Relaxed structures: Pnma Cs2S(100) on I-4 Cu2ZnSnS4(100)

2 cells of Cs2S(100) on 2 of Cu2ZnSnS4(100), with [010] along [001]; the film is strained by +3.6% and +0.6% in the plane and −2.3% along its normal. The learned potential PET-MAD placed the film on the substrate, for up to three pairs of terminations. DFT then relaxed up to 6 Å on each side of the interface, with the rest of the substrate held and the rest of the film rigid, and the same atoms of each slab alone.

The interface (40 Cs, 36 Cu, 92 S, 18 Sn and 18 Zn atoms), relaxed in r2SCAN+rVV10:
204
Lattice="0 10.7689 0 -10.7916 0 0 0 0 60.48" pbc="T T F"
S -8.949 4.797 6.93
S -3.553 4.797 6.93
S -7.422 6.274 7.034
S -2.027 6.274 7.034
Sn -8.668 8.341 8.145
Sn -3.272 8.341 8.145
Zn -5.405 5.524 8.32
Zn -0.009 5.524 8.32
Cu -8.528 3.329 8.52
Cu -3.132 3.329 8.52
Cu -10.445 10.395 8.91
Cu -5.049 10.395 8.91
S -9.293 1.409 9.453
S -3.897 1.409 9.453
S -6.723 4.079 9.606
S -1.327 4.079 9.606
S -6.783 9.297 9.618
S -1.387 9.297 9.618
S -9.54 6.74 9.829
S -4.144 6.74 9.829
Cu -8.086 5.37 10.923
Cu -2.69 5.37 10.923
Zn -8.018 10.751 10.916
Zn -2.622 10.751 10.916
Sn -10.755 2.68 11.008
Sn -5.36 2.68 11.008
Cu -5.447 8.118 11.071
Cu -0.051 8.118 11.071
S -6.726 6.667 12.275
S -1.33 6.667 12.275
S -9.498 9.521 12.285
S -4.102 9.521 12.285
S -6.78 1.289 12.401
S -1.385 1.289 12.401
S -9.333 4.083 12.384
S -3.938 4.083 12.384
Cu -5.396 0 13.681
Cu 0 0 13.681
Cu -8.094 2.692 13.681
Cu -2.698 2.692 13.681
Zn -5.396 5.385 13.681
Zn 0 5.385 13.681
Sn -8.094 8.077 13.681
Sn -2.698 8.077 13.681
S -9.399 1.3 14.951
S -4.003 1.3 14.951
S -6.823 4.085 14.986
S -1.428 4.085 14.986
S -9.486 6.684 15.108
S -4.091 6.684 15.108
S -6.666 9.469 15.073
S -1.27 9.469 15.073
Zn -8.094 0 16.378
Zn -2.698 0 16.378
Sn -5.396 2.692 16.378
Sn 0 2.692 16.378
Cu -8.094 5.385 16.378
Cu -2.698 5.385 16.378
Cu -5.396 8.077 16.378
Cu 0 8.077 16.378
S -6.701 6.684 17.649
S -1.305 6.684 17.649
S -9.521 9.469 17.684
S -4.125 9.469 17.684
S -6.789 1.3 17.806
S -1.393 1.3 17.806
S -9.364 4.085 17.771
S -3.968 4.085 17.771
Cu -5.396 0 19.076
Cu 0 0 19.076
Cu -8.094 2.692 19.076
Cu -2.698 2.692 19.076
Zn -5.396 5.385 19.076
Zn 0 5.385 19.076
Sn -8.094 8.077 19.076
Sn -2.698 8.077 19.076
S -9.399 1.3 20.347
S -4.003 1.3 20.347
S -6.823 4.085 20.382
S -1.428 4.085 20.382
S -9.486 6.684 20.504
S -4.091 6.684 20.504
S -6.666 9.469 20.469
S -1.27 9.469 20.469
Zn -8.094 0 21.774
Zn -2.698 0 21.774
Sn -5.396 2.692 21.774
Sn 0 2.692 21.774
Cu -8.094 5.385 21.774
Cu -2.698 5.385 21.774
Cu -5.396 8.077 21.774
Cu 0 8.077 21.774
S -6.701 6.684 23.045
S -1.305 6.684 23.045
S -9.521 9.469 23.079
S -4.125 9.469 23.079
S -6.789 1.3 23.202
S -1.393 1.3 23.202
S -9.364 4.085 23.167
S -3.968 4.085 23.167
Cu -5.396 0 24.472
Cu 0 0 24.472
Cu -8.094 2.692 24.472
Cu -2.698 2.692 24.472
Zn -5.396 5.385 24.472
Zn 0 5.385 24.472
Sn -8.094 8.077 24.472
Sn -2.698 8.077 24.472
S -9.428 1.331 25.722
S -4.041 1.337 25.717
S -6.817 4.072 25.778
S -1.391 4.054 25.789
S -9.479 6.68 25.901
S -4.093 6.687 25.889
S -6.673 9.476 25.859
S -1.286 9.487 25.851
Zn -8.171 0.009 27.142
Zn -2.8 -0.001 27.133
Cu -2.683 5.399 27.149
Sn -5.381 2.714 27.227
Cu -8.079 5.394 27.203
Cu -5.446 8.033 27.197
Cu -0.038 8.067 27.188
Sn -10.732 2.715 27.259
S -1.336 6.696 28.405
S -9.469 9.402 28.426
S -4.121 9.415 28.421
S -6.665 6.624 28.463
S -6.883 1.327 28.624
S -1.475 1.291 28.604
S -9.284 4.125 28.647
S -3.939 4.152 28.552
Cu -0.603 10.112 29.217
Cu -5.992 10.182 29.293
Cu -2.223 3.219 29.556
Cu -7.536 3.249 29.723
Zn -10.751 5.595 29.946
Sn -7.736 8.317 29.965
Sn -2.413 8.377 29.984
Zn -5.265 5.557 30.09
S -1.168 4.103 31.199
S -9.408 7.031 31.205
S -6.282 3.958 31.334
S -3.995 7.067 31.288
Cs -10.297 10.357 32.627
Cs -3.521 2.08 32.743
Cs -9.164 3.982 32.965
Cs -1.336 6.678 33.555
Cs -6.039 9.069 33.769
S -2.489 9.788 34.609
S -8.003 1.194 34.702
S -8.607 6.8 34.974
Cs -6.112 4.25 35.157
S -2.777 4.2 35.422
Cs -10.335 9.587 36.498
Cs -10.466 4.13 36.673
Cs -3.462 1.284 36.972
Cs -3.425 7.156 36.976
Cs -7.6 1.423 37.988
Cs -7.646 6.916 38.112
S -0.274 1.484 38.873
S -0.274 6.868 38.873
S -5.669 4.177 39.033
S -5.669 9.562 39.033
Cs -2.276 4.176 39.764
Cs -2.276 9.56 39.764
Cs -8.731 4.169 40.83
Cs -8.731 9.553 40.83
Cs -4.976 1.476 41.218
Cs -4.976 6.861 41.218
Cs -0.64 1.463 42.283
Cs -0.64 6.848 42.283
S -8.039 1.468 43.012
S -8.039 6.853 43.012
S -2.642 4.159 43.174
S -2.642 9.543 43.174
Cs -6.037 4.157 43.898
Cs -6.037 9.542 43.898
Cs -10.373 4.169 44.962
Cs -10.373 9.553 44.962
Cs -3.338 1.474 45.357
Cs -3.338 6.859 45.357
Cs -7.673 1.486 46.422
Cs -7.673 6.87 46.422
S -0.274 1.484 47.147
S -0.274 6.868 47.147
S -5.669 4.177 47.307
S -5.669 9.562 47.307
Cs -2.305 4.172 48.11
Cs -2.305 9.557 48.11
Cs -8.738 4.178 48.981
Cs -8.738 9.563 48.981
Cs -4.919 1.482 49.469
Cs -4.919 6.866 49.469
Cs -0.462 1.481 50.696
Cs -0.462 6.865 50.696
S -7.901 1.49 51.037
S -7.901 6.875 51.037
S -2.875 4.178 51.57
S -2.875 9.562 51.57
Cs -6.57 4.181 52.421
Cs -6.57 9.566 52.421
Cs -3.315 1.494 53.427
Cs -3.315 6.878 53.427

The strained slab of Pnma Cs2S(100) alone (40 Cs and 20 S atoms), relaxed in r2SCAN+rVV10:
60
Lattice="0 10.7689 0 -10.7916 0 0 0 0 33.6" pbc="T T F"
Cs -9.256 3.903 6.719
Cs -3.853 1.491 6.752
Cs -9.359 9.88 6.765
Cs -1.277 6.861 6.974
S -7.316 1.488 7.976
S -8.625 6.881 8.191
S -2.505 4.144 8.383
S -2.46 9.611 8.362
Cs -5.901 4.444 9.035
Cs -5.893 9.293 8.998
Cs -10.507 4.229 10.303
Cs -10.491 9.501 10.332
Cs -3.263 1.48 10.572
Cs -3.188 6.88 10.562
Cs -7.634 1.483 11.508
Cs -7.747 6.868 11.637
S -0.322 1.484 12.418
S -0.322 6.868 12.418
S -5.716 4.177 12.577
S -5.716 9.562 12.577
Cs -2.324 4.176 13.308
Cs -2.324 9.56 13.308
Cs -8.779 4.169 14.374
Cs -8.779 9.553 14.374
Cs -5.024 1.476 14.763
Cs -5.024 6.861 14.763
Cs -0.687 1.463 15.827
Cs -0.687 6.848 15.827
S -8.087 1.468 16.556
S -8.087 6.853 16.556
S -2.69 4.159 16.718
S -2.69 9.543 16.718
Cs -6.084 4.157 17.443
Cs -6.084 9.542 17.443
Cs -10.421 4.169 18.506
Cs -10.421 9.553 18.506
Cs -3.386 1.474 18.901
Cs -3.386 6.859 18.901
Cs -7.721 1.486 19.966
Cs -7.721 6.87 19.966
S -0.322 1.484 20.691
S -0.322 6.868 20.691
S -5.716 4.177 20.851
S -5.716 9.562 20.851
Cs -2.353 4.172 21.654
Cs -2.353 9.557 21.654
Cs -8.785 4.178 22.525
Cs -8.785 9.563 22.525
Cs -4.966 1.482 23.013
Cs -4.966 6.866 23.013
Cs -0.51 1.481 24.24
Cs -0.51 6.865 24.24
S -7.948 1.49 24.581
S -7.948 6.875 24.581
S -2.923 4.178 25.114
S -2.923 9.562 25.114
Cs -6.618 4.181 25.965
Cs -6.618 9.566 25.965
Cs -3.363 1.494 26.971
Cs -3.363 6.878 26.971

The interface (40 Cs, 36 Cu, 92 S, 18 Sn and 18 Zn atoms), relaxed in r2SCAN+rVV10:
204
Lattice="0 10.7689 0 -10.7916 0 0 0 0 61.44" pbc="T T F"
S -9.363 9.623 6.942
S -3.967 9.623 6.942
S -6.854 6.584 7.007
S -1.458 6.584 7.007
Sn -8.13 8.156 8.256
Sn -2.735 8.156 8.256
Cu -10.537 10.191 8.649
Cu -5.141 10.191 8.649
Zn -5.644 5.97 8.707
Zn -0.248 5.97 8.707
Cu -8.105 2.675 9.474
Cu -2.709 2.675 9.474
S -9.551 1.166 9.8
S -4.156 1.166 9.8
S -6.653 4.163 9.852
S -1.258 4.163 9.852
S -6.733 9.38 9.931
S -1.338 9.38 9.931
S -9.369 6.748 9.95
S -3.973 6.748 9.95
Cu -8.063 5.372 11.227
Cu -2.667 5.372 11.227
Cu -10.773 8.05 11.211
Cu -5.377 8.05 11.211
Zn -8.083 10.719 11.225
Zn -2.687 10.719 11.225
Sn -10.763 2.676 11.316
Sn -5.367 2.676 11.316
S -6.69 6.687 12.527
S -1.294 6.687 12.527
S -9.53 9.462 12.565
S -4.134 9.462 12.565
S -6.816 1.28 12.69
S -1.42 1.28 12.69
S -9.329 4.11 12.661
S -3.933 4.11 12.661
Cu -5.396 0 13.953
Cu 0 0 13.953
Cu -8.094 2.692 13.953
Cu -2.698 2.692 13.953
Zn -5.396 5.385 13.953
Zn 0 5.385 13.953
Sn -8.094 8.077 13.953
Sn -2.698 8.077 13.953
S -9.399 1.3 15.224
S -4.003 1.3 15.224
S -6.823 4.085 15.258
S -1.428 4.085 15.258
S -6.666 9.469 15.346
S -1.27 9.469 15.346
S -9.486 6.684 15.381
S -4.091 6.684 15.381
Zn -8.094 0 16.651
Zn -2.698 0 16.651
Sn -5.396 2.692 16.651
Sn 0 2.692 16.651
Cu -8.094 5.385 16.651
Cu -2.698 5.385 16.651
Cu -5.396 8.077 16.651
Cu 0 8.077 16.651
S -6.701 6.684 17.922
S -1.305 6.684 17.922
S -9.364 4.085 18.044
S -3.968 4.085 18.044
S -9.521 9.469 17.956
S -4.125 9.469 17.956
S -6.789 1.3 18.079
S -1.393 1.3 18.079
Cu -5.396 0 19.349
Cu 0 0 19.349
Cu -8.094 2.692 19.349
Cu -2.698 2.692 19.349
Zn -5.396 5.385 19.349
Zn 0 5.385 19.349
Sn -8.094 8.077 19.349
Sn -2.698 8.077 19.349
S -9.399 1.3 20.62
S -4.003 1.3 20.62
S -6.823 4.085 20.654
S -1.428 4.085 20.654
S -6.666 9.469 20.742
S -1.27 9.469 20.742
S -9.486 6.684 20.776
S -4.091 6.684 20.776
Zn -8.094 0 22.047
Zn -2.698 0 22.047
Sn -5.396 2.692 22.047
Sn 0 2.692 22.047
Cu -8.094 5.385 22.047
Cu -2.698 5.385 22.047
Cu -5.396 8.077 22.047
Cu 0 8.077 22.047
S -6.701 6.684 23.317
S -1.305 6.684 23.317
S -9.364 4.085 23.44
S -3.968 4.085 23.44
S -9.521 9.469 23.352
S -4.125 9.469 23.352
S -6.789 1.3 23.474
S -1.393 1.3 23.474
Cu -5.396 0 24.745
Cu 0 0 24.745
Cu -8.094 2.692 24.745
Cu -2.698 2.692 24.745
Zn -5.396 5.385 24.745
Zn 0 5.385 24.745
Sn -8.094 8.077 24.745
Sn -2.698 8.077 24.745
S -9.332 1.244 25.993
S -3.923 1.23 25.992
S -6.896 4.145 26.02
S -1.504 4.157 26.027
S -1.246 9.45 26.148
S -9.504 6.695 26.191
S -4.108 6.694 26.188
S -6.653 9.456 26.16
Sn -5.44 2.644 27.338
Sn -0.048 2.663 27.348
Cu -8.149 5.35 27.475
Cu -2.741 5.377 27.496
Cu -5.417 8.053 27.5
Cu -0.023 8.052 27.498
Zn -8.102 10.724 27.482
Zn -2.678 10.721 27.481
S -6.783 6.706 28.76
S -1.408 6.758 28.788
S -9.486 9.397 28.808
S -4.051 9.375 28.791
S -4.125 4.145 28.872
S -9.538 4.175 28.892
S -6.688 1.162 28.965
S -1.259 1.152 28.955
Cu -8.094 2.699 29.301
Cu -2.672 2.682 29.293
Zn -10.529 5.929 30.011
Zn -5.081 5.92 29.976
Cu -5.678 10.194 29.997
Cu -0.275 10.2 30.101
Sn -8.055 8.12 30.36
Sn -2.638 8.183 30.438
S -3.868 6.558 31.698
S -9.368 6.652 31.744
S -6.79 9.539 31.76
S -1.527 9.728 31.823
Cs -4.578 1.039 33.388
Cs -9.614 9.44 34.09
Cs -6.32 6.944 34.154
Cs -8.536 3.72 34.441
Cs -2.479 6.519 35.432
S -5.029 3.86 35.49
S -4.586 9.36 35.713
S -9.723 6.574 35.866
S -10.049 1.249 36.12
Cs -2.557 1.301 36.573
Cs -6.92 1.075 37.41
Cs -6.925 6.565 37.755
Cs -10.695 4.015 38.024
Cs -10.74 9.171 38.006
Cs -4.266 3.917 38.918
Cs -4.205 9.222 39.041
S -7.639 3.875 39.828
S -7.639 9.259 39.828
S -2.242 1.181 39.988
S -2.242 6.566 39.988
Cs -9.641 1.183 40.718
Cs -9.641 6.568 40.718
Cs -5.305 1.19 41.784
Cs -5.305 6.574 41.784
Cs -1.549 3.883 42.173
Cs -1.549 9.267 42.173
Cs -8.005 3.895 43.238
Cs -8.005 9.28 43.238
S -4.612 3.89 43.967
S -4.612 9.275 43.967
S -10.007 1.2 44.129
S -10.007 6.585 44.129
Cs -2.61 1.201 44.853
Cs -2.61 6.586 44.853
Cs -6.946 1.19 45.917
Cs -6.946 6.574 45.917
Cs -10.703 3.885 46.312
Cs -10.703 9.269 46.312
Cs -4.246 3.873 47.376
Cs -4.246 9.258 47.376
S -7.639 3.875 48.102
S -7.639 9.259 48.102
S -2.242 1.181 48.262
S -2.242 6.566 48.262
Cs -9.67 1.186 49.064
Cs -9.67 6.571 49.064
Cs -5.311 1.18 49.936
Cs -5.311 6.565 49.936
Cs -1.492 3.877 50.423
Cs -1.492 9.262 50.423
Cs -7.827 3.878 51.651
Cs -7.827 9.262 51.651
S -4.474 3.869 51.991
S -4.474 9.253 51.991
S -10.24 1.181 52.525
S -10.24 6.566 52.525
Cs -3.144 1.177 53.376
Cs -3.144 6.562 53.376
Cs -10.68 3.865 54.382
Cs -10.68 9.249 54.382

The interface (40 Cs, 36 Cu, 92 S, 18 Sn and 18 Zn atoms), relaxed in r2SCAN+rVV10:
204
Lattice="0 10.7689 0 -10.7916 0 0 0 0 60.48" pbc="T T F"
S -9.363 9.623 6.689
S -3.967 9.623 6.689
S -6.854 6.584 6.753
S -1.458 6.584 6.753
Sn -8.13 8.156 8.002
Sn -2.735 8.156 8.002
Cu -10.537 10.191 8.395
Cu -5.141 10.191 8.395
Zn -5.644 5.97 8.453
Zn -0.248 5.97 8.453
Cu -8.105 2.675 9.22
Cu -2.709 2.675 9.22
S -9.551 1.166 9.547
S -4.156 1.166 9.547
S -6.653 4.163 9.599
S -1.258 4.163 9.599
S -9.369 6.748 9.697
S -3.973 6.748 9.697
S -6.733 9.38 9.677
S -1.338 9.38 9.677
Cu -8.063 5.372 10.974
Cu -2.667 5.372 10.974
Cu -10.773 8.05 10.958
Cu -5.377 8.05 10.958
Zn -8.083 10.719 10.971
Zn -2.687 10.719 10.971
Sn -10.763 2.676 11.062
Sn -5.367 2.676 11.062
S -6.69 6.687 12.273
S -1.294 6.687 12.273
S -9.53 9.462 12.311
S -4.134 9.462 12.311
S -6.816 1.28 12.436
S -1.42 1.28 12.436
S -9.329 4.11 12.408
S -3.933 4.11 12.408
Cu -5.396 0 13.7
Cu 0 0 13.7
Cu -8.094 2.692 13.7
Cu -2.698 2.692 13.7
Zn -5.396 5.385 13.7
Zn 0 5.385 13.7
Sn -8.094 8.077 13.7
Sn -2.698 8.077 13.7
S -9.399 1.3 14.97
S -4.003 1.3 14.97
S -6.823 4.085 15.005
S -1.428 4.085 15.005
S -9.486 6.684 15.127
S -4.091 6.684 15.127
S -6.666 9.469 15.093
S -1.27 9.469 15.093
Zn -8.094 0 16.398
Zn -2.698 0 16.398
Sn -5.396 2.692 16.398
Sn 0 2.692 16.398
Cu -8.094 5.385 16.398
Cu -2.698 5.385 16.398
Cu -5.396 8.077 16.398
Cu 0 8.077 16.398
S -6.701 6.684 17.668
S -1.305 6.684 17.668
S -9.521 9.469 17.703
S -4.125 9.469 17.703
S -6.789 1.3 17.825
S -1.393 1.3 17.825
S -9.364 4.085 17.79
S -3.968 4.085 17.79
Cu -5.396 0 19.096
Cu 0 0 19.096
Cu -8.094 2.692 19.096
Cu -2.698 2.692 19.096
Zn -5.396 5.385 19.096
Zn 0 5.385 19.096
Sn -8.094 8.077 19.096
Sn -2.698 8.077 19.096
S -9.399 1.3 20.366
S -4.003 1.3 20.366
S -6.823 4.085 20.401
S -1.428 4.085 20.401
S -9.486 6.684 20.523
S -4.091 6.684 20.523
S -6.666 9.469 20.488
S -1.27 9.469 20.488
Zn -8.094 0 21.793
Zn -2.698 0 21.793
Sn -5.396 2.692 21.793
Sn 0 2.692 21.793
Cu -8.094 5.385 21.793
Cu -2.698 5.385 21.793
Cu -5.396 8.077 21.793
Cu 0 8.077 21.793
S -6.701 6.684 23.064
S -1.305 6.684 23.064
S -9.521 9.469 23.099
S -4.125 9.469 23.099
S -6.789 1.3 23.221
S -1.393 1.3 23.221
S -9.364 4.085 23.186
S -3.968 4.085 23.186
Cu -5.396 0 24.491
Cu 0 0 24.491
Cu -8.094 2.692 24.491
Cu -2.698 2.692 24.491
Zn -5.396 5.385 24.491
Zn 0 5.385 24.491
Sn -8.094 8.077 24.491
Sn -2.698 8.077 24.491
S -9.33 1.243 25.748
S -3.935 1.245 25.74
S -6.892 4.143 25.775
S -1.489 4.139 25.774
S -9.505 6.695 25.929
S -4.11 6.695 25.935
S -6.646 9.454 25.898
S -1.246 9.454 25.894
Sn -5.455 2.637 27.089
Sn -0.036 2.659 27.105
Cu -8.151 5.36 27.222
Cu -2.735 5.37 27.226
Cu -0.011 8.06 27.243
Zn -8.081 10.721 27.232
Zn -2.677 10.733 27.219
Cu -5.426 8.046 27.256
S -6.839 6.75 28.517
S -1.39 6.741 28.508
S -9.462 9.396 28.546
S -4.056 9.391 28.521
S -4.142 4.144 28.586
S -9.529 4.164 28.633
S -6.666 1.151 28.725
S -1.267 1.162 28.708
Cu -8.087 2.682 29.045
Cu -2.684 2.691 29.03
Zn -5.11 5.946 29.65
Zn -10.508 5.938 29.754
Cu -5.65 10.191 29.795
Cu -0.255 10.22 29.813
Sn -2.627 8.185 30.131
Sn -8.089 8.154 30.185
S -3.86 6.534 31.359
S -9.381 6.638 31.512
S -6.733 9.504 31.555
S -1.395 9.588 31.555
Cs -6.128 1.444 33.764
Cs -6.175 6.915 33.927
Cs -1.875 1.41 34.102
Cs -1.727 7.004 34.168
S -4.158 4.123 35.295
S -4.145 9.614 35.424
S -9.548 1.504 35.584
S -9.464 6.869 35.667
Cs -7.601 4.155 36.282
Cs -7.625 9.601 36.284
Cs -0.998 4.17 37.091
Cs -0.989 9.599 37.179
Cs -4.634 6.862 37.62
Cs -4.664 1.507 37.657
Cs -9.111 1.502 38.916
Cs -9.104 6.877 38.957
S -1.696 1.498 39.545
S -1.696 6.882 39.545
S -7.09 4.191 39.705
S -7.09 9.575 39.705
Cs -3.698 4.189 40.435
Cs -3.698 9.574 40.435
Cs -10.153 4.183 41.501
Cs -10.153 9.567 41.501
Cs -6.398 1.49 41.89
Cs -6.398 6.874 41.89
Cs -2.061 1.477 42.955
Cs -2.061 6.861 42.955
S -9.461 1.482 43.684
S -9.461 6.866 43.684
S -4.064 4.172 43.846
S -4.064 9.557 43.846
Cs -7.458 4.171 44.57
Cs -7.458 9.555 44.57
Cs -1.003 4.183 45.634
Cs -1.003 9.567 45.634
Cs -4.76 1.488 46.029
Cs -4.76 6.872 46.029
Cs -9.095 1.499 47.093
Cs -9.095 6.884 47.093
S -1.696 1.498 47.819
S -1.696 6.882 47.819
S -7.09 4.191 47.978
S -7.09 9.575 47.978
Cs -3.711 4.187 48.612
Cs -3.711 9.572 48.612
Cs -10.061 4.191 49.862
Cs -10.061 9.576 49.862
Cs -6.353 1.497 50.339
Cs -6.353 6.881 50.339
Cs -2.22 1.495 51.216
Cs -2.22 6.88 51.216
S -4.042 4.187 51.999
S -4.042 9.572 51.999
S -9.488 1.493 52.294
S -9.488 6.878 52.294
Cs -7.14 4.185 53.3
Cs -7.14 9.57 53.3
Cs -0.682 4.192 53.643
Cs -0.682 9.576 53.643

The strained slab of Pnma Cs2S(100) alone (40 Cs and 20 S atoms), relaxed in r2SCAN+rVV10:
60
Lattice="0 10.7689 0 -10.7916 0 0 0 0 33.6" pbc="T T F"
Cs -6.172 1.504 6.989
Cs -6.169 6.89 6.989
Cs -1.839 1.501 7.375
Cs -1.838 6.886 7.373
S -4.181 4.195 8.268
S -4.179 9.579 8.269
S -9.478 1.506 8.559
S -9.479 6.892 8.56
Cs -7.676 4.198 9.358
Cs -7.676 9.582 9.358
Cs -1.014 4.196 10.25
Cs -1.015 9.579 10.25
Cs -4.734 1.504 10.729
Cs -4.734 6.888 10.73
Cs -9.159 1.504 11.938
Cs -9.159 6.888 11.939
S -1.754 1.505 12.582
S -1.754 6.889 12.582
S -7.148 4.198 12.742
S -7.148 9.583 12.742
Cs -3.755 4.196 13.472
Cs -3.755 9.581 13.472
Cs -10.211 4.19 14.539
Cs -10.211 9.574 14.539
Cs -6.455 1.497 14.927
Cs -6.455 6.881 14.927
Cs -2.119 1.484 15.992
Cs -2.119 6.869 15.992
S -9.518 1.489 16.721
S -9.518 6.874 16.721
S -4.122 4.179 16.883
S -4.122 9.564 16.883
Cs -7.516 4.178 17.607
Cs -7.516 9.563 17.607
Cs -1.061 4.19 18.671
Cs -1.061 9.575 18.671
Cs -4.817 1.495 19.066
Cs -4.817 6.88 19.066
Cs -9.152 1.507 20.13
Cs -9.152 6.891 20.13
S -1.754 1.505 20.856
S -1.754 6.889 20.856
S -7.148 4.198 21.016
S -7.148 9.583 21.016
Cs -3.768 4.194 21.649
Cs -3.768 9.579 21.649
Cs -10.119 4.199 22.899
Cs -10.119 9.583 22.899
Cs -6.411 1.504 23.376
Cs -6.411 6.889 23.376
Cs -2.277 1.503 24.253
Cs -2.277 6.887 24.253
S -4.099 4.195 25.036
S -4.099 9.579 25.036
S -9.546 1.5 25.331
S -9.546 6.885 25.331
Cs -7.198 4.193 26.337
Cs -7.198 9.577 26.337
Cs -0.739 4.199 26.68
Cs -0.739 9.584 26.68
